Relaxed structures from a DFT study of RuAl (Pm-3m); under a constant hydrostatic tension of 2 GPa, in tension along [111]

They can include metastable forms, forms that only their symmetry keeps from distorting, and reference structures, such as a clean host or a free molecule. Many lattices were held, and may come from another functional.

The crystal (RuAl), relaxed in r2SCAN with its tensile strain held at 1% and its other strains free, under a hydrostatic tension of 2 GPa:
{"group": "R-3m", "cell": {"a": 4.218, "c": 5.231}, "sites": [["Al", "3b", 0, 0, 0.5], ["Ru", "3a", 0, 0, 0]]}

The crystal (RuAl), relaxed in r2SCAN with its tensile strain held at 2.5% and its other strains free, under a hydrostatic tension of 2 GPa:
{"group": "R-3m", "cell": {"a": 4.203, "c": 5.308}, "sites": [["Al", "3b", 0, 0, 0.5], ["Ru", "3a", 0, 0, 0]]}

The crystal (RuAl), relaxed in r2SCAN with its tensile strain held at 5% and its other strains free, under a hydrostatic tension of 2 GPa:
{"group": "R-3m", "cell": {"a": 4.177, "c": 5.438}, "sites": [["Al", "3b", 0, 0, 0.5], ["Ru", "3a", 0, 0, 0]]}

The crystal (RuAl), relaxed in r2SCAN with its tensile strain held at 7.5% and its other strains free, under a hydrostatic tension of 2 GPa:
{"group": "R-3m", "cell": {"a": 4.153, "c": 5.567}, "sites": [["Al", "3b", 0, 0, 0.5], ["Ru", "3a", 0, 0, 0]]}

The crystal (RuAl), relaxed in r2SCAN with its tensile strain held at 10% and its other strains free, under a hydrostatic tension of 2 GPa:
{"group": "R-3m", "cell": {"a": 4.128, "c": 5.697}, "sites": [["Al", "3b", 0, 0, 0.5], ["Ru", "3a", 0, 0, 0]]}

The crystal (RuAl), relaxed in r2SCAN with its tensile strain held at 12.5% and its other strains free, under a hydrostatic tension of 2 GPa:
{"group": "R-3m", "cell": {"a": 4.103, "c": 5.826}, "sites": [["Al", "3b", 0, 0, 0.5], ["Ru", "3a", 0, 0, 0]]}

The crystal (RuAl), relaxed in r2SCAN with its tensile strain held at 15% and its other strains free, under a hydrostatic tension of 2 GPa:
{"group": "R-3m", "cell": {"a": 4.077, "c": 5.956}, "sites": [["Al", "3b", 0, 0, 0.5], ["Ru", "3a", 0, 0, 0]]}

The crystal (RuAl), relaxed in r2SCAN with its tensile strain held at 20% and its other strains free, under a hydrostatic tension of 2 GPa:
{"group": "R-3m", "cell": {"a": 4.024, "c": 6.215}, "sites": [["Al", "3b", 0, 0, 0.5], ["Ru", "3a", 0, 0, 0]]}

The crystal (RuAl), relaxed in r2SCAN with its tensile strain held at 22.5% and its other strains free, under a hydrostatic tension of 2 GPa:
{"group": "R-3m", "cell": {"a": 3.998, "c": 6.344}, "sites": [["Al", "3b", 0, 0, 0.5], ["Ru", "3a", 0, 0, 0]]}

The crystal (RuAl), relaxed in r2SCAN with its tensile strain held at 17.5% and its other strains free, under a hydrostatic tension of 2 GPa:
{"group": "R-3m", "cell": {"a": 4.051, "c": 6.085}, "sites": [["Al", "3b", 0, 0, 0.5], ["Ru", "3a", 0, 0, 0]]}

The crystal (RuAl), relaxed in PBEsol with its tensile strain held at 1% and its other strains free, under a hydrostatic tension of 2 GPa:
{"group": "R-3m", "cell": {"a": 4.213, "c": 5.224}, "sites": [["Al", "3b", 0, 0, 0.5], ["Ru", "3a", 0, 0, 0]]}

The crystal (RuAl), relaxed in PBEsol with its tensile strain held at 2.5% and its other strains free, under a hydrostatic tension of 2 GPa:
{"group": "R-3m", "cell": {"a": 4.197, "c": 5.302}, "sites": [["Al", "3b", 0, 0, 0.5], ["Ru", "3a", 0, 0, 0]]}

The crystal (RuAl), relaxed in PBEsol with its tensile strain held at 5% and its other strains free, under a hydrostatic tension of 2 GPa:
{"group": "R-3m", "cell": {"a": 4.172, "c": 5.431}, "sites": [["Al", "3b", 0, 0, 0.5], ["Ru", "3a", 0, 0, 0]]}

The crystal (RuAl), relaxed in PBEsol with its tensile strain held at 7.5% and its other strains free, under a hydrostatic tension of 2 GPa:
{"group": "R-3m", "cell": {"a": 4.148, "c": 5.56}, "sites": [["Al", "3b", 0, 0, 0.5], ["Ru", "3a", 0, 0, 0]]}

The crystal (RuAl), relaxed in PBEsol with its tensile strain held at 10% and its other strains free, under a hydrostatic tension of 2 GPa:
{"group": "R-3m", "cell": {"a": 4.123, "c": 5.69}, "sites": [["Al", "3b", 0, 0, 0.5], ["Ru", "3a", 0, 0, 0]]}

The crystal (RuAl), relaxed in PBEsol with its tensile strain held at 12.5% and its other strains free, under a hydrostatic tension of 2 GPa:
{"group": "R-3m", "cell": {"a": 4.098, "c": 5.819}, "sites": [["Al", "3b", 0, 0, 0.5], ["Ru", "3a", 0, 0, 0]]}

The crystal (RuAl), relaxed in PBEsol with its tensile strain held at 15% and its other strains free, under a hydrostatic tension of 2 GPa:
{"group": "R-3m", "cell": {"a": 4.074, "c": 5.948}, "sites": [["Al", "3b", 0, 0, 0.5], ["Ru", "3a", 0, 0, 0]]}

The crystal (RuAl), relaxed in PBEsol with its tensile strain held at 20% and its other strains free, under a hydrostatic tension of 2 GPa:
{"group": "R-3m", "cell": {"a": 4.02, "c": 6.207}, "sites": [["Al", "3b", 0, 0, 0.5], ["Ru", "3a", 0, 0, 0]]}

The crystal (RuAl), relaxed in PBEsol with its tensile strain held at 22.5% and its other strains free, under a hydrostatic tension of 2 GPa:
{"group": "R-3m", "cell": {"a": 3.995, "c": 6.336}, "sites": [["Al", "3b", 0, 0, 0.5], ["Ru", "3a", 0, 0, 0]]}

The crystal (RuAl), relaxed in PBEsol with its tensile strain held at 25% and its other strains free, under a hydrostatic tension of 2 GPa:
{"group": "R-3m", "cell": {"a": 3.973, "c": 6.465}, "sites": [["Al", "3b", 0, 0, 0.5], ["Ru", "3a", 0, 0, 0]]}

The crystal (RuAl), relaxed in PBEsol with its tensile strain held at 27.5% and its other strains free, under a hydrostatic tension of 2 GPa:
{"group": "R-3m", "cell": {"a": 3.951, "c": 6.595}, "sites": [["Al", "3b", 0, 0, 0.5], ["Ru", "3a", 0, 0, 0]]}

The crystal (RuAl), relaxed in PBEsol with its tensile strain held at 30% and its other strains free, under a hydrostatic tension of 2 GPa:
{"group": "R-3m", "cell": {"a": 3.927, "c": 6.724}, "sites": [["Al", "3b", 0, 0, 0.5], ["Ru", "3a", 0, 0, 0]]}

The crystal (RuAl), relaxed in PBEsol with its tensile strain held at 17.5% and its other strains free, under a hydrostatic tension of 2 GPa:
{"group": "R-3m", "cell": {"a": 4.047, "c": 6.078}, "sites": [["Al", "3b", 0, 0, 0.5], ["Ru", "3a", 0, 0, 0]]}

The crystal (RuAl), relaxed in RPBE with its tensile strain held at 1% and its other strains free, under a hydrostatic tension of 2 GPa:
{"group": "R-3m", "cell": {"a": 4.276, "c": 5.302}, "sites": [["Al", "3b", 0, 0, 0.5], ["Ru", "3a", 0, 0, 0]]}

The crystal (RuAl), relaxed in RPBE with its tensile strain held at 2.5% and its other strains free, under a hydrostatic tension of 2 GPa:
{"group": "R-3m", "cell": {"a": 4.261, "c": 5.381}, "sites": [["Al", "3b", 0, 0, 0.5], ["Ru", "3a", 0, 0, 0]]}

The crystal (RuAl), relaxed in RPBE with its tensile strain held at 5% and its other strains free, under a hydrostatic tension of 2 GPa:
{"group": "R-3m", "cell": {"a": 4.235, "c": 5.512}, "sites": [["Al", "3b", 0, 0, 0.5], ["Ru", "3a", 0, 0, 0]]}

The crystal (RuAl), relaxed in RPBE with its tensile strain held at 7.5% and its other strains free, under a hydrostatic tension of 2 GPa:
{"group": "R-3m", "cell": {"a": 4.21, "c": 5.644}, "sites": [["Al", "3b", 0, 0, 0.5], ["Ru", "3a", 0, 0, 0]]}

The crystal (RuAl), relaxed in RPBE with its tensile strain held at 10% and its other strains free, under a hydrostatic tension of 2 GPa:
{"group": "R-3m", "cell": {"a": 4.186, "c": 5.775}, "sites": [["Al", "3b", 0, 0, 0.5], ["Ru", "3a", 0, 0, 0]]}

The crystal (RuAl), relaxed in RPBE with its tensile strain held at 12.5% and its other strains free, under a hydrostatic tension of 2 GPa:
{"group": "R-3m", "cell": {"a": 4.16, "c": 5.906}, "sites": [["Al", "3b", 0, 0, 0.5], ["Ru", "3a", 0, 0, 0]]}

The crystal (RuAl), relaxed in RPBE with its tensile strain held at 15% and its other strains free, under a hydrostatic tension of 2 GPa:
{"group": "R-3m", "cell": {"a": 4.135, "c": 6.037}, "sites": [["Al", "3b", 0, 0, 0.5], ["Ru", "3a", 0, 0, 0]]}

The crystal (RuAl), relaxed in RPBE with its tensile strain held at 20% and its other strains free, under a hydrostatic tension of 2 GPa:
{"group": "R-3m", "cell": {"a": 4.082, "c": 6.3}, "sites": [["Al", "3b", 0, 0, 0.5], ["Ru", "3a", 0, 0, 0]]}

The crystal (RuAl), relaxed in RPBE with its tensile strain held at 22.5% and its other strains free, under a hydrostatic tension of 2 GPa:
{"group": "R-3m", "cell": {"a": 4.059, "c": 6.431}, "sites": [["Al", "3b", 0, 0, 0.5], ["Ru", "3a", 0, 0, 0]]}

The crystal (RuAl), relaxed in RPBE with its tensile strain held at 25% and its other strains free, under a hydrostatic tension of 2 GPa:
{"group": "R-3m", "cell": {"a": 4.036, "c": 6.562}, "sites": [["Al", "3b", 0, 0, 0.5], ["Ru", "3a", 0, 0, 0]]}

The crystal (RuAl), relaxed in RPBE with its tensile strain held at 27.5% and its other strains free, under a hydrostatic tension of 2 GPa:
{"group": "R-3m", "cell": {"a": 4.014, "c": 6.693}, "sites": [["Al", "3b", 0, 0, 0.5], ["Ru", "3a", 0, 0, 0]]}

The crystal (RuAl), relaxed in RPBE with its tensile strain held at 30% and its other strains free, under a hydrostatic tension of 2 GPa:
{"group": "R-3m", "cell": {"a": 3.99, "c": 6.825}, "sites": [["Al", "3b", 0, 0, 0.5], ["Ru", "3a", 0, 0, 0]]}

The crystal (RuAl), relaxed in RPBE with its tensile strain held at 17.5% and its other strains free, under a hydrostatic tension of 2 GPa:
{"group": "R-3m", "cell": {"a": 4.109, "c": 6.169}, "sites": [["Al", "3b", 0, 0, 0.5], ["Ru", "3a", 0, 0, 0]]}
